Relaxed surfaces of La2Nb3Ta3O18 (P-6)

Miller indices refer to the conventional cell with roughly a = 11.7 Å, c = 3.8 Å. A slab's termination, or an adsorbate's site, needn't be the most stable one. Unless it was free, the lattice is the bulk crystal's, which may come from another functional.

A (10-10) slab (4 La, 6 Nb, 36 O and 6 Ta atoms), relaxed in r2SCAN with the first 34 atoms held:
52
Lattice="3.834 0 0 0 11.7192 0 0 0 36.2141" pbc="T T F"
Ta 1.917 2.942 11.866
Nb 0 10.069 12.362
O 0 3.374 12.458
O 1.917 9.705 13.043
O 1.917 5.928 13.085
O 0 7.984 13.084
O 0 0.027 13.184
Ta 1.917 7.687 13.754
O 1.917 2.549 13.969
Nb 0 2.957 14.624
La 1.917 0 14.823
O 0 4.37 15.548
O 1.917 7.715 15.466
O 0 10.286 15.619
O 0 1.406 15.666
Nb 0 10.413 17.483
O 1.917 11.185 17.458
O 1.917 2.559 17.969
O 0 8.906 18.245
Ta 1.917 1.09 18.85
O 0 0.361 18.928
O 1.917 1.39 20.707
O 0 4.303 20.825
O 1.917 10.26 20.826
O 1.917 7.305 21.183
La 0 0 21.589
Ta 1.917 8.802 22.015
Nb 0 4.209 22.511
O 0 9.233 22.607
O 1.917 0.069 23.234
O 0 2.124 23.233
O 1.917 3.845 23.192
O 0 5.887 23.333
Ta 1.917 1.828 23.903
O 1.917 8.397 7.943
O 0 6.253 8.789
Ta 1.917 6.914 8.785
O 1.917 7.285 10.606
O 1.917 4.398 10.684
O 0 10.184 10.678
O 1.917 1.463 10.997
La 0 5.859 11.425
O 1.917 8.396 24.118
Nb 0 8.788 24.762
La 1.917 5.826 25.001
O 1.917 1.829 25.616
O 0 4.384 25.695
O 0 10.182 25.726
O 0 7.269 25.835
Nb 0 4.552 27.549
O 1.917 5.242 27.583
O 0 3.03 28.28

A (20-21) slab (8 La, 12 Nb, 72 O and 12 Ta atoms), relaxed in r2SCAN with the first 42 atoms held:
104
Lattice="11.7192 0 0 5.8596 12.7202 0 0 0 29.3542" pbc="T T F"
O 1.49 2.121 12.286
O 7.416 8.319 12.408
Ta 9.892 4.708 12.734
Ta 10.629 11.051 12.747
O 3.31 4.537 12.863
La 11.719 7.71 12.869
La 5.86 3.855 13.378
Nb 7.51 6.974 13.424
Nb 7.166 0.577 13.452
O 14.205 6.898 13.482
O 9.863 3.342 13.766
O 5.833 6.318 13.92
O 9.595 6.398 13.859
O 13.178 9.474 13.938
O 10.329 9.569 13.866
O 14.532 12.689 13.912
O 4.415 9.189 14.153
O 11.358 12.145 14.323
Ta 14.637 8.526 14.655
Nb 2.903 5.169 14.788
O 6.394 1.752 14.967
O 3.301 1.345 15.275
O 13.209 4.432 15.345
O 4.454 4.338 15.416
O 7.293 4.375 15.388
O 7.874 7.587 15.364
O 11.65 7.553 15.39
O 7.416 10.63 15.467
Ta 4.77 0.642 15.806
Ta 9.892 7.019 15.793
O 3.31 6.848 15.922
La 11.719 10.021 15.928
La 5.86 6.166 16.437
Nb 7.166 2.888 16.511
O 14.205 9.209 16.541
Nb 7.51 9.285 16.483
O 9.863 5.653 16.825
O 9.595 8.709 16.919
O 10.329 11.88 16.925
O 8.672 2.28 16.971
O 5.833 8.63 16.979
O 13.178 11.785 16.997
O 2.277 4.83 7.604
O 4.95 3.309 8.273
O 11.716 8.794 8.398
O 10.988 5.311 8.461
La 12.694 6.66 8.486
O 10.869 2.329 8.595
Ta 3.27 3.732 8.706
O 8.139 3.878 8.69
Ta 10.024 3.793 8.989
O 11.212 11.838 9.184
Ta 11.855 10.196 9.59
O 7.829 0.814 9.693
O 2.91 2.18 9.759
O 7.185 6.373 9.771
O 13.709 10.448 9.778
La 5.677 1.532 10.052
O 2.962 4.7 10.343
Nb 7.467 4.783 10.312
Nb 14.195 12.103 10.696
O 5.887 3.941 10.841
O 9.566 4.137 10.84
O 13.255 7.156 10.759
O 15.852 12.192 11.033
O 4.414 7.048 11.202
O 11.185 9.699 11.315
Ta 2.96 6.245 11.623
Nb 2.886 2.827 11.67
O 12.443 12.069 11.942
O 4.453 1.972 12.199
O 9.185 11.779 12.176
O 7.298 2.027 12.319
O 7.868 5.27 12.345
O 11.602 5.426 12.434
O 5.543 1.771 17.387
Nb 14.439 7.288 17.822
O 6.531 4.15 18.013
Ta 14.347 10.649 17.971
O 16.094 10.903 18.104
O 13.147 6.267 18.23
O 7.909 9.98 18.349
O 4.335 6.636 18.4
O 11.737 9.775 18.358
O 3.333 3.509 18.595
Ta 9.957 9.349 18.84
La 11.61 12.366 18.995
O 1.623 0.377 19.056
Ta 4.919 3.031 19.052
O 14.389 8.859 19.086
O 6.948 7.009 19.22
La 5.525 8.916 19.461
Nb 7.838 11.535 19.636
Nb 7.07 5.204 19.699
O 13.728 11.294 19.76
O 9.94 8.023 19.925
O 9.76 11.03 19.897
O 4.91 1.436 20.008
O 5.556 4.301 20.405
O 8.494 4.783 20.533
O 6.494 10.768 20.571
Nb 14.11 9.685 20.912
O 15.796 9.296 21.393
O 12.937 9.202 22.059

A (30-31) slab (10 La, 15 Nb, 90 O and 15 Ta atoms), relaxed in r2SCAN with the first 58 atoms held:
130
Lattice="11.7192 0 0 5.8596 15.3395 0 0 0 30.6468" pbc="T T F"
O 5.833 6.198 12.237
Ta 14.637 8.507 12.517
O 9.863 3.25 12.68
Ta 10.629 13.476 12.68
Nb 7.166 0.478 12.924
O 7.416 10.732 12.893
Nb 2.903 5.245 13.317
O 7.874 7.729 13.399
O 11.65 7.7 13.431
La 11.719 10.226 13.466
O 14.532 15.314 13.495
Ta 9.892 7.258 13.933
O 13.209 4.633 14.01
O 11.358 14.862 14.007
O 4.454 4.555 14.098
O 7.293 4.586 14.063
O 3.31 7.116 14.094
O 10.329 12.247 14.073
O 6.394 1.932 14.174
Nb 7.51 9.616 14.158
O 14.205 9.553 14.229
O 13.178 12.169 14.162
O 16.134 11.932 14.43
O 3.301 1.594 14.557
La 5.86 6.551 14.735
O 9.595 9.139 14.699
O 5.833 9.073 14.774
Ta 14.637 11.382 15.054
Ta 4.77 1.012 15.217
O 9.863 6.125 15.217
O 7.416 13.607 15.43
Nb 7.166 3.353 15.461
Nb 14.622 8.12 15.854
O 7.874 10.604 15.936
O 8.672 2.849 16.032
O 11.65 10.575 15.968
La 11.719 13.101 16.003
O 5.498 2.398 16.544
O 13.209 7.508 16.547
Ta 9.892 10.133 16.469
O 4.454 7.43 16.635
O 7.293 7.461 16.6
O 15.03 9.991 16.63
O 10.329 15.122 16.61
O 6.394 4.807 16.71
Nb 7.51 12.491 16.694
O 13.178 15.043 16.699
O 14.205 12.428 16.766
O 16.134 14.807 16.967
O 3.301 4.469 17.093
O 9.595 12.014 17.235
La 5.86 9.425 17.271
O 5.833 11.947 17.31
Ta 14.637 14.257 17.591
Ta 4.77 3.886 17.754
O 9.863 9 17.753
O 1.557 1.142 17.967
Nb 7.166 6.228 17.997
O 8.362 5.307 7.686
O 7.056 2.729 8.475
Nb 8.146 4.159 8.934
O 12.997 14.2 8.986
O 12.068 11.36 9.134
O 2.345 3.725 9.245
O 13.392 6.713 9.204
O 9.037 11.417 9.317
La 6.306 0.885 9.486
O 4.503 5.688 9.527
O 9.814 3.631 9.656
Ta 2.821 5.496 9.968
Ta 10.486 10.832 10.05
Nb 12.895 12.812 10.193
O 7.434 7.846 10.318
O 4.492 1.853 10.611
Nb 2.706 2.482 10.614
O 14.45 12.341 10.683
O 1.464 1.341 10.836
O 7.785 4.889 10.8
La 11.886 7.36 10.846
O 10.384 9.196 10.973
O 11.823 5.021 11.243
Ta 10.074 4.417 11.424
O 7.209 1.761 11.534
O 11.206 11.972 11.493
Nb 7.52 6.744 11.6
O 3.22 4.125 11.685
O 2.555 6.655 11.726
O 13.166 9.313 11.685
O 12.275 14.352 11.655
O 4.402 9.098 11.889
O 9.175 14.104 12.021
O 9.548 6.289 12.14
La 5.82 3.778 12.163
Nb 14.573 11.034 18.387
La 5.857 0.551 18.528
O 7.906 13.478 18.516
O 11.643 13.461 18.459
O 8.661 5.707 18.602
Ta 9.888 12.996 19.026
O 4.551 2.583 19.12
O 5.494 5.296 19.069
O 4.406 10.316 19.118
O 13.161 10.401 19.077
Nb 1.4 0.013 19.234
O 8.378 0.066 19.193
O 6.519 7.68 19.199
O 14.971 12.897 19.15
O 7.221 10.442 19.562
O 17.304 14.635 19.562
O 10.272 2.604 19.749
La 5.729 12.261 19.857
O 9.769 14.816 19.9
O 3.414 7.405 19.963
Ta 8.937 1.63 20.25
O 7.219 2.429 20.212
O 9.894 11.853 20.302
Ta 4.953 6.843 20.487
Nb 7.338 8.876 20.6
O 1.799 0.838 20.954
Nb 14.814 13.967 21.006
La 5.352 3.394 21.254
O 8.833 8.48 21.312
O 5.823 8.249 21.57
O 16.067 12.796 21.633
O 13.244 13.573 21.565
Ta 3.414 0.193 21.686
O 9.304 0.456 21.681
O 4.751 5.483 21.732
O 4.548 1.558 22.25
O 8.949 14.299 22.857

A (11-20) slab (4 La, 6 Nb, 36 O and 6 Ta atoms), relaxed in r2SCAN with the first 26 atoms held:
52
Lattice="3.834 0 0 0 20.2983 0 0 0 30.2839" pbc="T T F"
O 1.917 9.401 12.724
Nb 0 9.426 13.496
O 0 7.562 13.623
O 1.917 12.769 13.649
O 0 2.619 13.747
O 0 17.64 13.68
Nb 0 4.305 13.84
O 1.917 4.986 14.204
O 0 14.55 14.676
O 0 10.188 15.003
Ta 1.917 13.958 15.107
Nb 0 16.716 15.093
O 1.917 16.061 15.5
O 1.917 20.061 15.491
O 0 5.027 15.925
Ta 1.917 5.697 16.222
O 1.917 7.409 16.194
O 1.917 13.126 16.604
O 0 17.758 16.643
O 1.917 2.501 16.659
Ta 1.917 0.644 16.959
O 0 0.721 17.688
La 0 3.383 18.049
O 1.917 5.028 17.981
O 0 15.276 18.022
La 1.917 16.915 18.049
O 0 7.531 7.92
Nb 0 6.575 9.313
O 1.917 5.967 9.632
O 1.917 9.963 9.613
O 0 15.058 10.016
O 1.917 17.346 10.189
Ta 1.917 15.643 10.307
O 0 7.654 10.83
O 1.917 12.651 10.801
Ta 1.917 10.802 11.108
O 0 10.872 11.83
O 1.917 15.181 12.108
O 0 5.082 12.152
La 1.917 6.765 12.156
La 0 13.544 12.183
O 1.917 19.559 18.589
Nb 0 19.584 19.353
O 1.917 2.537 19.468
O 0 17.736 19.512
O 0 12.987 19.821
Nb 0 14.676 19.78
O 1.917 15.284 20.1
O 0 4.327 20.543
O 0 0.001 20.889
Ta 1.917 3.755 20.872
O 1.917 2.872 22.332

A (11-21) slab (8 La, 12 Nb, 72 O and 12 Ta atoms), relaxed in r2SCAN with the first 42 atoms held:
104
Lattice="12.3304 0 0 -4.377 11.5274 0 0 0 28.5084" pbc="T T F"
O 9.272 5.977 12.042
O 5.984 8.255 12.037
O 3.733 0.586 12.422
Ta 0.752 11.122 12.437
Nb 3.951 4.453 12.549
O 5.425 3.308 12.618
O -1.168 3.55 12.646
O -2.897 8.992 12.649
O 9.435 0.415 12.686
Nb 8.003 1.308 12.737
O 3.175 9.005 12.676
Ta 4.561 7.744 12.841
O -0.827 6.551 13.195
O 2.608 3.848 13.374
La 7.357 4.706 13.438
Nb -2.808 7.494 13.423
O 0.467 9.53 13.4
O 4.934 5.835 13.73
O 6.418 0.282 13.879
O 1.723 7.111 14.237
O 7.928 7.018 14.272
O 7.866 2.308 14.541
O 4.747 8.15 14.844
O 9.316 4.658 15.027
Ta 0.051 6.781 15.035
La 2.384 9.413 15.042
O 7.176 9.983 15.245
O -1.866 7.705 15.25
Ta 6.321 1.322 15.645
O 4.925 2.314 15.63
O 6.617 5.035 15.826
Nb 5.143 6.181 15.757
O 10.627 2.143 15.894
Nb 9.195 3.036 15.945
O 0.024 5.278 15.855
O -1.705 10.72 15.858
O 4.367 10.733 15.885
Ta 5.753 9.472 16.049
O 0.365 8.279 16.403
O 3.8 5.576 16.582
La 8.549 6.434 16.646
O 1.659 11.258 16.608
O 10.81 3.821 7.647
O -0.69 10.688 8.281
O -0.243 7.851 8.44
O 2.164 10.406 8.376
O 2.179 4.812 8.476
La -0.191 5.599 8.495
O 4.58 2.357 8.673
O 8.231 1.614 8.821
O 4.731 6.317 8.798
Ta 9.711 3.092 8.946
Ta 0.467 9.562 8.871
Nb 2.913 3.016 9.04
O 7.957 4.245 9.068
O 8.237 7.235 9.301
O 1.743 1.834 9.373
Nb 3.308 11.434 9.483
O 2.164 7.57 9.633
Ta 3.25 6.067 9.652
O 4.667 10.489 9.817
O 10.749 2.245 10.033
O 10.216 4.886 10.016
La 6.208 3.136 10.183
Nb 8.256 5.791 10.202
O 3.641 4.105 10.563
O 0.63 9.904 10.79
O 0.381 5.573 10.879
O 6.75 0.522 11.241
O 6.674 5.351 11.167
O 3.531 6.409 11.675
O 8.142 2.918 11.8
Ta -1.207 5.049 11.816
La 1.223 7.737 11.875
Nb -1.558 9.23 16.634
O 6.104 7.541 16.932
O 7.661 2.033 17.062
O 2.974 8.827 17.422
O -3.134 8.624 17.476
O 9.159 4.068 17.717
O 5.998 9.789 18.03
Ta 1.316 8.561 18.251
O -0.678 9.537 18.426
La 3.5 11.245 18.366
O 6.12 4.093 18.778
Ta 7.508 3.081 18.925
O 7.703 6.754 19.021
Nb 6.137 7.714 19.002
O 1.288 7.084 19.119
O -1.912 6.462 19.234
Nb 10.209 4.601 19.376
O -3.658 10.867 19.355
Ta 6.878 10.717 19.471
O 7.032 1.414 19.572
O 1.646 10.02 19.573
O 9.952 0.451 19.654
O 4.823 6.92 19.723
O -0.69 3.765 19.769
La -2.845 8.481 19.878
Nb -0.184 10.669 20.041
O 3.872 0.806 20.124
O 8.7 3.872 20.275
O 6.814 9.056 20.395
O -1.278 9.69 21.131

A (12-31) slab (8 La, 12 Nb, 72 O and 12 Ta atoms), relaxed in r2SCAN with the first 39 atoms held:
104
Lattice="12.3304 0 0 3.1849 13.638 0 0 0 26.5714" pbc="T T F"
O 5.204 10.267 11.067
O 5.102 7.018 11.229
Nb 3.136 2.842 11.402
Nb 11.564 12.803 11.587
La 3.185 8.603 11.673
O 2.654 11.058 11.946
O 8.78 11.123 11.871
Ta 4.326 11.921 11.907
Nb 7.185 10.163 12.031
Ta 12.146 9.531 12.07
La 8.158 13.554 12.125
O 10.724 8.601 12.279
Ta 4.817 5.573 12.4
O 3.015 1.428 12.618
O 6.243 11.811 12.849
O 3.273 4.2 12.953
O 11.961 11.278 13.13
O 5.713 2.053 13.244
O 7.274 8.928 13.179
O 13.533 8.949 13.201
O 6.213 5.223 13.328
O 12.842 5.53 13.257
O 10.581 13.448 13.286
O 12.306 1.997 13.481
O 3.528 6.697 13.535
O 4.012 12.701 13.779
O 3.91 9.452 13.94
O 8.53 2.581 14.008
Nb 1.944 5.276 14.114
Nb 7.187 1.6 14.298
La 14.323 11.037 14.385
Ta 12.279 0.717 14.618
O 7.588 13.557 14.583
Nb 5.993 12.597 14.743
O 13.793 13.492 14.658
La 3.781 2.351 14.837
Ta 10.954 11.965 14.782
O 9.531 11.035 14.991
Ta 3.625 8.008 15.111
O 2.782 0.651 7.521
O 13.04 8.529 7.868
O 5.65 10.65 7.903
O 5.586 1.597 8.047
O 11.294 11.123 7.952
O 5.824 4.537 8.315
O 6.425 7.816 8.455
O 14.113 11.247 8.538
Nb 4.102 0.542 8.593
Nb 12.72 10.289 8.736
La 4.551 6.271 8.946
O 9.745 8.747 8.907
O 11.676 6.199 9.201
Ta 13.077 7.21 9.23
Ta 5.577 9.481 9.167
Nb 8.266 7.757 9.312
O 3.892 8.671 9.292
Ta 5.84 3.025 9.388
La 9.486 11.096 9.382
O 7.608 12.523 9.403
O 2.354 6.333 9.696
O 7.376 2.819 10.13
O 4.308 1.712 10.243
O 7.448 9.399 10.175
O 1.703 3.09 10.533
O 8.498 6.542 10.472
O 13.109 8.725 10.497
O 11.801 10.977 10.588
O 10.082 13.265 10.578
O 4.461 13.18 10.739
O 4.697 4.24 10.814
O 9.707 0.17 11.277
O 1.934 3.857 15.347
O 1.858 0.572 15.569
O 2.085 6.657 15.674
O 7.562 0.107 15.804
O 6.235 2.331 15.938
O 5.998 11.357 15.898
O 12.372 11.368 15.851
O 5.043 7.666 16.008
O 11.192 4.381 16.188
O 2.5 9.193 16.276
O 11.991 1.483 16.454
O 11.644 7.912 16.453
O 4.606 4.695 16.956
Nb 13.19 7.822 17.138
La 12.96 13.475 17.17
O 3.169 2.293 17.276
Ta 11.239 3.082 17.325
Nb 6.255 3.861 17.275
O 14.815 12.024 17.286
O 7.575 4.926 17.445
Nb 1.589 1.361 17.51
Ta 6.551 0.76 17.57
La 2.408 4.676 17.596
O 8.256 13.51 17.637
O 9.658 2.196 17.651
Ta 2.619 10.267 17.94
O 13.343 6.337 18.216
O 12.985 2.999 18.274
O 13.394 9.302 18.435
O 11.076 13.472 18.438
O 6.308 2.451 18.546
O 1.676 0.209 18.755
O 3.966 9.927 18.965

A (21-31) slab (8 La, 12 Nb, 72 O and 12 Ta atoms), relaxed in r2SCAN with the first 46 atoms held:
104
Lattice="12.3304 0 0 -3.1849 13.638 0 0 0 28.8233" pbc="T T F"
O 5.425 3.399 12.261
O 3.733 0.708 12.71
La 7.357 4.952 12.728
O 4.934 6.117 12.747
Nb 8.003 1.484 12.847
O 2.608 4.103 12.868
O 1.723 7.476 12.939
O 9.435 0.604 13.007
O 7.928 7.394 12.996
Ta 1.944 13.385 12.958
La 2.384 9.903 13.18
O 7.176 10.506 13.244
O 4.747 8.63 13.285
O -1.705 11.365 13.666
O 4.367 11.385 13.689
Ta 0.051 7.344 13.793
O -1.866 8.292 13.785
Ta 5.753 10.198 14.146
O 6.418 0.755 14.198
O 9.316 5.279 14.284
O 1.659 12.066 14.269
O 7.866 2.88 14.365
Nb 5.143 6.931 14.635
O 0.365 9.121 14.77
Nb -1.616 10.091 14.77
O 0.024 6.076 14.943
O 6.617 5.833 14.973
O 4.925 3.142 15.422
La 8.549 7.386 15.44
O 6.127 8.551 15.459
Nb 9.195 3.918 15.559
O 3.8 6.537 15.58
Ta 6.321 2.182 15.67
O 10.627 3.038 15.719
O 9.12 9.828 15.707
O 2.915 9.91 15.651
La 3.576 12.337 15.892
O 5.939 11.064 15.997
O 8.368 12.94 15.955
O 2.672 0.162 16.377
O 8.744 0.181 16.401
Ta 1.243 9.778 16.505
O -0.674 10.726 16.496
O 7.61 3.189 16.909
O 6.036 0.862 16.98
O 10.508 7.713 16.996
O 8.829 6.317 7.928
O 1.455 3.308 7.955
O 1.92 6.115 8.557
O 6.446 0.601 8.935
O 2.026 11.52 8.999
Ta 2.001 4.385 9.183
Nb 8.706 5.208 9.213
O 7.057 4.37 9.313
O 10.341 4.229 9.471
O 4.892 11.987 9.788
Nb 3.348 12.684 9.91
La 5.977 2.502 10.049
O -0.77 12.147 10.012
O 3.663 3.678 10.063
Ta 0.637 11.18 10.251
La 1.391 7.417 10.406
O 6.015 7.659 10.47
O 0.644 4.751 10.555
O 3.418 6.233 10.828
O 9.435 8.88 10.911
O 3.224 8.949 11.01
O 0.398 9.479 11.038
Ta 11.138 4.784 11.135
O 9.202 5.875 11.075
Ta 4.569 7.678 11.441
O 8.043 2.851 11.575
O 1.902 11.942 11.556
O 6.63 0.39 11.651
Nb 3.91 4.502 11.878
O -0.851 6.636 12.053
Nb 9.527 7.644 12.063
O 10.851 3.578 12.319
Ta 6.977 12.616 16.886
O 9.135 5.301 16.983
Nb 6.343 9.437 17.332
O 1.602 11.506 17.499
Nb -0.474 12.574 17.525
O 7.767 8.245 17.687
O 1.182 8.547 17.703
O 7.469 10.922 17.944
O -0.279 5.229 18.144
Nb 10.609 6.124 18.059
La 9.564 9.743 18.173
O 4.966 9.318 18.34
O -2.205 12.317 18.3
La 8.083 1.103 18.572
Ta 7.915 4.595 18.609
O 7.143 13.429 18.691
O 6.408 5.404 18.783
O 0.458 13.23 19.089
O 3.761 12.87 19.236
Ta 2.037 12.172 19.319
O 9.347 5.72 19.431
O 7.96 3.064 19.644
Nb 8.705 12.552 19.677
O 8.915 10.797 20.163
O 1.818 10.96 20.526
O 9.166 13.542 20.984

A (10-11) slab (6 La, 9 Nb, 54 O and 9 Ta atoms), relaxed in r2SCAN with the first 32 atoms held:
78
Lattice="11.7192 0 0 5.8596 10.8492 0 0 0 26.4164" pbc="T T F"
O 4.454 3.731 11.423
O 7.293 3.775 11.407
O 13.209 3.841 11.382
O 10.329 9.187 11.411
O 13.178 9.076 11.453
O 16.134 8.742 11.58
Ta 14.637 7.964 11.874
Nb 7.166 2.031 12.065
O 8.672 1.319 12.334
O 11.65 6.823 12.304
O 7.874 6.863 12.289
Ta 9.892 6.197 12.541
O 5.498 0.68 12.576
O 3.31 5.996 12.617
La 5.86 5.197 12.919
O 9.863 4.596 13.146
O 7.416 9.754 13.246
La 11.719 9.039 13.516
O 6.394 2.732 13.85
Nb 7.51 8.177 13.842
O 14.205 8.087 13.876
O 3.301 2.254 14.03
O 5.833 7.408 14.133
O 9.595 7.501 14.097
Ta 4.77 1.43 14.342
Nb 14.622 6.061 14.642
O 4.454 5.086 15.01
O 7.293 5.13 14.993
O 13.209 5.196 14.968
O 13.178 10.431 15.04
O 10.329 10.542 14.998
O 16.134 10.097 15.166
O 6.221 2.256 7.683
O 8.352 0.209 7.815
O 4.562 7.136 7.854
O 13.292 7.466 7.925
O 10.99 5.904 8.311
Nb 6.819 0.675 8.389
Ta 14.767 6.503 8.418
O 7.695 5.401 8.762
O 3.349 4.641 9.028
Ta 9.59 4.92 8.963
O 11.457 10.083 9.013
O 9.845 3.211 9.124
La 5.762 3.885 9.332
O 7.481 8.314 9.558
La 11.748 7.7 9.726
O 3.466 0.933 10.237
O 6.499 1.367 10.26
O 14.253 6.748 10.315
Nb 7.435 6.769 10.257
O 5.726 6.08 10.583
O 9.522 6.056 10.564
Ta 4.851 0.025 10.719
Nb 2.91 4.692 11.033
Ta 14.631 9.322 15.472
Nb 7.122 3.431 15.688
O 7.905 8.332 15.819
O 11.71 8.124 15.874
O 8.587 2.665 16.074
Ta 9.908 7.628 16.131
O 5.442 2.024 16.161
O 15.013 7.33 16.172
La 5.874 6.535 16.659
O 9.67 6.099 16.895
La 11.807 10.31 17.109
O 6.33 4.176 17.424
O 14.153 9.409 17.437
O 1.513 0.277 17.532
Nb 7.787 9.472 17.481
O 9.73 9.012 17.583
Ta 5.099 2.738 17.966
Nb 14.551 7.556 18.129
O 6.507 8.374 18.134
O 3.466 3.203 18.267
O 4.351 6.664 18.54
O 5.585 1.123 18.724
O 13.151 6.867 18.83

A (31-40) slab (8 La, 12 Nb, 72 O and 12 Ta atoms), relaxed in r2SCAN with the first 66 atoms held:
104
Lattice="3.834 0 0 0 42.2543 0 0 0 31.5067" pbc="T T F"
O 1.917 12.064 12.08
O 1.917 4.547 12.333
O 1.917 1.055 12.379
O 1.917 15.019 12.443
Nb 0 8.74 12.626
La 1.917 40.629 12.596
O 0 6.543 12.826
O 1.917 17.813 13.012
O 0 39.047 13.025
Nb 0 1.293 13.113
O 1.917 8.223 13.199
Ta 1.917 13.317 13.247
Ta 1.917 6.094 13.404
O 1.917 30.981 13.45
La 0 16.252 13.534
O 0 10.171 13.826
O 0 20.612 13.826
O 0 41.792 13.752
O 0 13.594 13.925
O 0 28.618 13.852
Ta 1.917 29.344 13.952
O 0 2.442 14.35
O 1.917 23.44 14.895
Nb 0 38.722 14.864
O 1.917 39.477 15.026
O 1.917 5.71 15.074
O 1.917 15.923 15.148
O 1.917 12.431 15.194
O 0 37.077 15.242
O 1.917 26.395 15.258
La 1.917 9.751 15.411
Nb 0 20.116 15.441
O 0 17.919 15.64
O 0 8.169 15.84
O 1.917 29.189 15.827
Nb 0 12.669 15.928
O 1.917 19.599 16.014
Ta 1.917 24.693 16.062
Ta 1.917 17.47 16.219
O 1.917 0.103 16.265
La 0 27.628 16.349
O 0 10.913 16.567
O 0 21.547 16.641
O 0 31.988 16.641
O 0 24.97 16.74
O 0 39.994 16.667
Ta 1.917 40.72 16.767
O 0 13.819 17.165
Nb 0 7.844 17.679
O 1.917 34.816 17.71
O 1.917 8.599 17.84
O 1.917 17.086 17.888
O 1.917 23.807 18.009
O 1.917 27.299 17.963
O 0 6.199 18.057
O 1.917 37.771 18.073
La 1.917 21.127 18.226
Nb 0 31.492 18.255
O 0 29.295 18.455
O 1.917 40.565 18.642
O 0 19.545 18.655
Nb 0 24.045 18.743
O 1.917 30.975 18.828
Ta 1.917 36.07 18.877
Ta 1.917 28.846 19.034
La 0 39.004 19.164
O 1.917 8.257 7.994
O 0 5.963 8.257
O 0 40.244 8.296
Ta 1.917 6.606 8.427
O 1.917 0.763 9.224
O 1.917 3.668 9.645
Nb 0 39.704 9.896
O 1.917 6.492 10.28
Ta 1.917 1.969 10.442
O 1.917 39.197 10.37
O 1.917 19.375 10.584
La 0 4.898 10.709
O 0 9.257 11.018
O 0 17.123 11.037
O 0 2.233 11.117
O 0 41.153 11.061
Ta 1.917 17.766 11.154
O 0 22.316 19.412
O 0 32.922 19.461
O 0 36.34 19.55
O 0 25.165 20.014
Nb 0 19.45 20.509
O 1.917 20.123 20.649
O 1.917 28.437 20.698
O 1.917 35.165 20.817
O 1.917 38.6 20.763
O 0 17.835 21.006
La 1.917 32.453 21.064
O 0 40.624 21.277
O 0 30.885 21.373
Nb 0 35.387 21.539
Ta 1.917 40.171 21.754
O 0 33.655 22.215
O 0 36.501 22.814
Nb 0 30.566 23.207
O 1.917 31.228 23.418
O 1.917 39.747 23.407
O 0 28.908 23.521

A (21-30) slab (6 La, 9 Nb, 54 O and 9 Ta atoms), relaxed in r2SCAN with the first 48 atoms held:
78
Lattice="3.834 0 0 0 31.0062 0 0 0 30.8732" pbc="T T F"
La 1.917 6.644 12.248
O 1.917 9.333 12.275
O 0 25.575 12.409
O 0 5.029 12.531
O 1.917 12.815 12.546
Ta 1.917 26.289 12.574
Nb 0 9.503 13.028
O 1.917 20.323 12.977
O 0 14.758 13.218
Nb 0 16.964 13.218
O 0 7.697 13.505
O 1.917 23.233 13.607
O 1.917 16.397 13.742
Ta 1.917 14.258 13.754
Nb 0 4.539 14.334
Ta 1.917 21.466 14.253
O 0 10.536 14.364
O 1.917 25.964 14.427
O 0 18.28 14.544
O 0 2.866 14.561
O 1.917 5.276 14.563
La 0 24.362 14.805
O 0 21.68 14.953
O 1.917 13.724 15.381
O 0 28.678 15.492
O 1.917 8.032 16.058
La 1.917 17.718 16.084
O 1.917 20.406 16.111
O 0 5.642 16.245
Ta 1.917 6.356 16.41
O 0 16.103 16.367
O 1.917 23.889 16.382
O 1.917 0.391 16.813
Nb 0 20.577 16.864
O 0 25.831 17.054
Nb 0 28.037 17.054
O 0 18.77 17.341
O 1.917 3.3 17.443
Ta 1.917 25.331 17.59
O 1.917 27.471 17.578
Ta 1.917 1.533 18.089
Nb 0 15.613 18.17
O 0 21.609 18.2
O 1.917 6.032 18.263
O 0 13.94 18.397
O 1.917 16.35 18.399
O 0 29.354 18.38
La 0 4.429 18.641
O 0 6.632 7.931
O 1.917 16.866 8.52
O 0 14.561 8.604
Ta 1.917 15.187 8.824
O 1.917 9.324 9.105
Nb 0 5.958 9.48
O 1.917 12.179 9.788
O 1.917 5.412 9.907
Ta 1.917 10.416 10.428
O 1.917 14.931 10.664
O 0 7.301 10.764
La 0 13.309 10.962
O 0 10.617 11.124
O 0 17.623 11.663
O 1.917 27.97 12.279
O 0 1.743 18.784
O 1.917 24.775 19.21
O 1.917 0.457 19.938
La 1.917 28.74 19.935
O 0 27.152 20.104
O 1.917 3.888 20.198
Nb 0 0.612 20.678
O 0 5.86 20.885
O 0 29.832 21.193
Ta 1.917 5.368 21.321
Nb 0 26.672 21.902
O 0 1.604 22.05
O 0 24.992 22.069
O 1.917 27.311 22.171
O 1.917 4.803 22.932
